Relaxed structures: Mg6TiO8

In Mg6TiO8, one Mg atom in 24 was replaced by Na, Ga or Sb. All runs used one cell of 60 atoms, in which the atoms and the lattice relaxed.

Mg6TiO8 (Fm-3m), relaxed in r2SCAN+rVV10:
{"group": "Fm-3m", "cell": {"a": 8.407}, "sites": [["Mg", "24d", 0, 0.25, 0.25], ["O", "8c", 0.25, 0.25, 0.25], ["O", "24e", 0, 0, 0.2322], ["Ti", "4a", 0, 0, 0]]}

Mg6TiO8 (Fm-3m), relaxed in HISS:
{"group": "Fm-3m", "cell": {"a": 8.399}, "sites": [["Mg", "24d", 0, 0.25, 0.25], ["O", "8c", 0.25, 0.25, 0.25], ["O", "24e", 0, 0, 0.2304], ["Ti", "4a", 0, 0, 0]]}

Na substituting for Mg in Mg6TiO8 (Fm-3m), 1 in 24, spin-polarized, relaxed in r2SCAN:
{"group": "Cmmm", "cell": {"a": 11.947, "b": 11.963, "c": 8.454}, "sites": [["Mg", "2b", 0, 0.5, 0], ["Mg", "2c", 0, 0.5, 0.5], ["Mg", "2d", 0, 0, 0.5], ["Mg", "4e", 0.25, 0.25, 0], ["Mg", "4f", 0.25, 0.25, 0.5], ["Mg", "16r", 0.1241, 0.1244, 0.2496], ["Mg", "16r", 0.1253, 0.3749, 0.25], ["Na", "2a", 0, 0, 0], ["O", "4k", 0, 0, 0.2628], ["O", "4l", 0, 0.5, 0.2507], ["O", "8m", 0.25, 0.25, 0.2516], ["O", "8n", 0, 0.2507, 0.2316], ["O", "8o", 0.2498, 0, 0.2679], ["O", "8p", 0.1156, 0.3685, 0], ["O", "8p", 0.1201, 0.143, 0], ["O", "8q", 0.1338, 0.3847, 0.5], ["O", "8q", 0.136, 0.1163, 0.5], ["Ti", "4h", 0.2497, 0, 0.5], ["Ti", "4i", 0, 0.2488, 0]]}

Na substituting for Mg in Mg6TiO8 (Fm-3m), 1 in 24, spin-polarized, relaxed in PBEsol:
{"group": "Cmmm", "cell": {"a": 11.953, "b": 11.985, "c": 8.462}, "sites": [["Mg", "2b", 0, 0.5, 0], ["Mg", "2c", 0, 0.5, 0.5], ["Mg", "2d", 0, 0, 0.5], ["Mg", "4e", 0.25, 0.25, 0], ["Mg", "4f", 0.25, 0.25, 0.5], ["Mg", "16r", 0.1241, 0.1244, 0.2494], ["Mg", "16r", 0.1252, 0.3749, 0.2496], ["Na", "2a", 0, 0, 0], ["O", "4k", 0, 0, 0.2629], ["O", "4l", 0, 0.5, 0.251], ["O", "8m", 0.25, 0.25, 0.2516], ["O", "8n", 0, 0.2507, 0.2316], ["O", "8o", 0.2498, 0, 0.2682], ["O", "8p", 0.1154, 0.3685, 0], ["O", "8p", 0.1199, 0.1431, 0], ["O", "8q", 0.1339, 0.3848, 0.5], ["O", "8q", 0.1361, 0.1162, 0.5], ["Ti", "4h", 0.2498, 0, 0.5], ["Ti", "4i", 0, 0.2487, 0]]}

Na substituting for Mg in Mg6TiO8 (Fm-3m), 1 in 24, spin-polarized, relaxed in r2SCAN+rVV10:
{"group": "Cmmm", "cell": {"a": 11.921, "b": 11.931, "c": 8.433}, "sites": [["Mg", "2b", 0, 0.5, 0], ["Mg", "2c", 0, 0.5, 0.5], ["Mg", "2d", 0, 0, 0.5], ["Mg", "4e", 0.25, 0.25, 0], ["Mg", "4f", 0.25, 0.25, 0.5], ["Mg", "16r", 0.1241, 0.1243, 0.2495], ["Mg", "16r", 0.1253, 0.3749, 0.2501], ["Na", "2a", 0, 0, 0], ["O", "4k", 0, 0, 0.2625], ["O", "4l", 0, 0.5, 0.2506], ["O", "8m", 0.25, 0.25, 0.2514], ["O", "8n", 0, 0.2507, 0.2319], ["O", "8o", 0.2498, 0, 0.2675], ["O", "8p", 0.1159, 0.3686, 0], ["O", "8p", 0.1202, 0.1426, 0], ["O", "8q", 0.1337, 0.3845, 0.5], ["O", "8q", 0.1357, 0.1165, 0.5], ["Ti", "4h", 0.2497, 0, 0.5], ["Ti", "4i", 0, 0.2488, 0]]}

Na substituting for Mg in Mg6TiO8 (Fm-3m), 1 in 24, spin-polarized, relaxed in HSE06:
{"group": "Cmmm", "cell": {"a": 11.938, "b": 11.955, "c": 8.461}, "sites": [["Mg", "2a", 0, 0, 0], ["Mg", "2c", 0, 0.5, 0.5], ["Mg", "2d", 0, 0, 0.5], ["Mg", "4e", 0.25, 0.25, 0], ["Mg", "4f", 0.25, 0.25, 0.5], ["Mg", "16r", 0.1245, 0.3758, 0.2507], ["Mg", "16r", 0.125, 0.1256, 0.2512], ["Na", "2b", 0, 0.5, 0], ["O", "4k", 0, 0, 0.25], ["O", "4l", 0, 0.5, 0.2628], ["O", "8m", 0.25, 0.25, 0.2513], ["O", "8n", 0, 0.2504, 0.269], ["O", "8o", 0.2487, 0, 0.2299], ["O", "8p", 0.1313, 0.1157, 0], ["O", "8p", 0.1444, 0.3804, 0], ["O", "8q", 0.1148, 0.1343, 0.5], ["O", "8q", 0.1161, 0.3637, 0.5], ["Ti", "4g", 0.2491, 0.5, 0], ["Ti", "4j", 0, 0.2507, 0.5]]}

Na substituting for Mg in Mg6TiO8 (Fm-3m), 1 in 24, spin-polarized, relaxed in HISS:
{"group": "Cmmm", "cell": {"a": 11.901, "b": 11.923, "c": 8.439}, "sites": [["Mg", "2a", 0, 0, 0], ["Mg", "2c", 0, 0.5, 0.5], ["Mg", "2d", 0, 0, 0.5], ["Mg", "4e", 0.25, 0.25, 0], ["Mg", "4f", 0.25, 0.25, 0.5], ["Mg", "16r", 0.1245, 0.3758, 0.2507], ["Mg", "16r", 0.125, 0.1256, 0.2516], ["Na", "2b", 0, 0.5, 0], ["O", "4k", 0, 0, 0.2499], ["O", "4l", 0, 0.5, 0.2628], ["O", "8m", 0.25, 0.25, 0.2513], ["O", "8n", 0, 0.2503, 0.2696], ["O", "8o", 0.2486, 0, 0.2291], ["O", "8p", 0.1314, 0.1156, 0], ["O", "8p", 0.1448, 0.3806, 0], ["O", "8q", 0.1146, 0.1345, 0.5], ["O", "8q", 0.1159, 0.3634, 0.5], ["Ti", "4g", 0.2492, 0.5, 0], ["Ti", "4j", 0, 0.2507, 0.5]]}

Ga substituting for Mg in Mg6TiO8 (Fm-3m), 1 in 24, spin-polarized, relaxed in r2SCAN:
{"group": "Cmmm", "cell": {"a": 11.903, "b": 11.922, "c": 8.423}, "sites": [["Ga", "2b", 0, 0.5, 0], ["Mg", "2a", 0, 0, 0], ["Mg", "2c", 0, 0.5, 0.5], ["Mg", "2d", 0, 0, 0.5], ["Mg", "4e", 0.25, 0.25, 0], ["Mg", "4f", 0.25, 0.25, 0.5], ["Mg", "16r", 0.1248, 0.1249, 0.2494], ["Mg", "16r", 0.1256, 0.3744, 0.2508], ["O", "4k", 0, 0, 0.2499], ["O", "4l", 0, 0.5, 0.245], ["O", "8m", 0.25, 0.25, 0.2487], ["O", "8n", 0, 0.2504, 0.2684], ["O", "8o", 0.2491, 0.5, 0.2322], ["O", "8p", 0.1261, 0.3861, 0], ["O", "8p", 0.1337, 0.1182, 0], ["O", "8q", 0.116, 0.3673, 0.5], ["O", "8q", 0.1166, 0.134, 0.5], ["Ti", "4g", 0.2489, 0, 0], ["Ti", "4j", 0, 0.2495, 0.5]]}

Ga substituting for Mg in Mg6TiO8 (Fm-3m), 1 in 24, spin-polarized, relaxed in PBEsol:
{"group": "Cmmm", "cell": {"a": 11.913, "b": 11.935, "c": 8.437}, "sites": [["Ga", "2b", 0, 0.5, 0], ["Mg", "2a", 0, 0, 0], ["Mg", "2c", 0, 0.5, 0.5], ["Mg", "2d", 0, 0, 0.5], ["Mg", "4e", 0.25, 0.25, 0], ["Mg", "4f", 0.25, 0.25, 0.5], ["Mg", "16r", 0.1248, 0.1249, 0.2504], ["Mg", "16r", 0.1255, 0.3744, 0.2511], ["O", "4k", 0, 0, 0.2494], ["O", "4l", 0, 0.5, 0.2449], ["O", "8m", 0.25, 0.25, 0.2483], ["O", "8n", 0, 0.2503, 0.268], ["O", "8o", 0.2492, 0.5, 0.2315], ["O", "8p", 0.1271, 0.3865, 0], ["O", "8p", 0.1344, 0.1176, 0], ["O", "8q", 0.1162, 0.3674, 0.5], ["O", "8q", 0.1168, 0.1338, 0.5], ["Ti", "4g", 0.2482, 0, 0], ["Ti", "4j", 0, 0.2496, 0.5]]}

Ga substituting for Mg in Mg6TiO8 (Fm-3m), 1 in 24, spin-polarized, relaxed in r2SCAN+rVV10:
{"group": "Cmmm", "cell": {"a": 11.877, "b": 11.891, "c": 8.404}, "sites": [["Ga", "2b", 0, 0.5, 0], ["Mg", "2a", 0, 0, 0], ["Mg", "2c", 0, 0.5, 0.5], ["Mg", "2d", 0, 0, 0.5], ["Mg", "4e", 0.25, 0.25, 0], ["Mg", "4f", 0.25, 0.25, 0.5], ["Mg", "16r", 0.1248, 0.1249, 0.2489], ["Mg", "16r", 0.1256, 0.3744, 0.2507], ["O", "4k", 0, 0, 0.2503], ["O", "4l", 0, 0.5, 0.2456], ["O", "8m", 0.25, 0.25, 0.2489], ["O", "8n", 0, 0.2505, 0.2682], ["O", "8o", 0.2491, 0.5, 0.2328], ["O", "8p", 0.1259, 0.3857, 0], ["O", "8p", 0.1332, 0.1186, 0], ["O", "8q", 0.116, 0.3672, 0.5], ["O", "8q", 0.1166, 0.1341, 0.5], ["Ti", "4g", 0.2491, 0, 0], ["Ti", "4j", 0, 0.2494, 0.5]]}

Ga substituting for Mg in Mg6TiO8 (Fm-3m), 1 in 24, spin-polarized, relaxed in HSE06:
{"group": "Cmmm", "cell": {"a": 11.899, "b": 11.915, "c": 8.424}, "sites": [["Ga", "2b", 0, 0.5, 0], ["Mg", "2a", 0, 0, 0], ["Mg", "2c", 0, 0.5, 0.5], ["Mg", "2d", 0, 0, 0.5], ["Mg", "4e", 0.25, 0.25, 0], ["Mg", "4f", 0.25, 0.25, 0.5], ["Mg", "16r", 0.1248, 0.1249, 0.2484], ["Mg", "16r", 0.1256, 0.3745, 0.2505], ["O", "4k", 0, 0, 0.2505], ["O", "4l", 0, 0.5, 0.2457], ["O", "8m", 0.25, 0.25, 0.249], ["O", "8n", 0, 0.2504, 0.2698], ["O", "8o", 0.2491, 0.5, 0.2319], ["O", "8p", 0.1259, 0.3864, 0], ["O", "8p", 0.1337, 0.1182, 0], ["O", "8q", 0.1152, 0.3664, 0.5], ["O", "8q", 0.1157, 0.135, 0.5], ["Ti", "4g", 0.2495, 0, 0], ["Ti", "4j", 0, 0.2493, 0.5]]}

Ga substituting for Mg in Mg6TiO8 (Fm-3m), 1 in 24, spin-polarized, relaxed in HISS:
{"group": "Cmmm", "cell": {"a": 11.86, "b": 11.882, "c": 8.399}, "sites": [["Ga", "2b", 0, 0.5, 0], ["Mg", "2a", 0, 0, 0], ["Mg", "2c", 0, 0.5, 0.5], ["Mg", "2d", 0, 0, 0.5], ["Mg", "4e", 0.25, 0.25, 0], ["Mg", "4f", 0.25, 0.25, 0.5], ["Mg", "16r", 0.1249, 0.1249, 0.2484], ["Mg", "16r", 0.1256, 0.3745, 0.2504], ["O", "4k", 0, 0, 0.2505], ["O", "4l", 0, 0.5, 0.2447], ["O", "8m", 0.25, 0.25, 0.249], ["O", "8n", 0, 0.2504, 0.2703], ["O", "8o", 0.249, 0.5, 0.2318], ["O", "8p", 0.1254, 0.3867, 0], ["O", "8p", 0.134, 0.1181, 0], ["O", "8q", 0.1149, 0.3662, 0.5], ["O", "8q", 0.1155, 0.1353, 0.5], ["Ti", "4g", 0.2496, 0, 0], ["Ti", "4j", 0, 0.2493, 0.5]]}

Sb substituting for Mg in Mg6TiO8 (Fm-3m), 1 in 24, spin-polarized, relaxed in PBEsol:
{"group": "Cmmm", "cell": {"a": 11.958, "b": 12.067, "c": 8.532}, "sites": [["Mg", "2b", 0, 0.5, 0], ["Mg", "2c", 0, 0.5, 0.5], ["Mg", "2d", 0, 0, 0.5], ["Mg", "4e", 0.25, 0.25, 0], ["Mg", "4f", 0.25, 0.25, 0.5], ["Mg", "16r", 0.1253, 0.3764, 0.2509], ["Mg", "16r", 0.1264, 0.1292, 0.2574], ["O", "4k", 0, 0, 0.2631], ["O", "4l", 0, 0.5, 0.2504], ["O", "8m", 0.25, 0.25, 0.2516], ["O", "8n", 0, 0.2503, 0.2313], ["O", "8o", 0.2482, 0, 0.2685], ["O", "8p", 0.1168, 0.3692, 0], ["O", "8p", 0.12, 0.1413, 0], ["O", "8q", 0.1339, 0.3845, 0.5], ["O", "8q", 0.1341, 0.1169, 0.5], ["Sb", "2a", 0, 0, 0], ["Ti", "4h", 0.2493, 0.5, 0.5], ["Ti", "4i", 0, 0.2583, 0]]}

Sb substituting for Mg in Mg6TiO8 (Fm-3m), 1 in 24, spin-polarized, relaxed in r2SCAN+rVV10:
{"group": "Cmmm", "cell": {"a": 11.915, "b": 12.029, "c": 8.509}, "sites": [["Mg", "2b", 0, 0.5, 0], ["Mg", "2c", 0, 0.5, 0.5], ["Mg", "2d", 0, 0, 0.5], ["Mg", "4e", 0.25, 0.25, 0], ["Mg", "4f", 0.25, 0.25, 0.5], ["Mg", "16r", 0.1251, 0.3763, 0.2503], ["Mg", "16r", 0.1261, 0.1297, 0.2575], ["O", "4k", 0, 0, 0.2636], ["O", "4l", 0, 0.5, 0.2505], ["O", "8m", 0.25, 0.25, 0.2523], ["O", "8n", 0, 0.2508, 0.2339], ["O", "8o", 0.248, 0, 0.2688], ["O", "8p", 0.1178, 0.3696, 0], ["O", "8p", 0.1205, 0.1413, 0], ["O", "8q", 0.1341, 0.3847, 0.5], ["O", "8q", 0.1342, 0.1169, 0.5], ["Sb", "2a", 0, 0, 0], ["Ti", "4h", 0.2492, 0.5, 0.5], ["Ti", "4i", 0, 0.2582, 0]]}
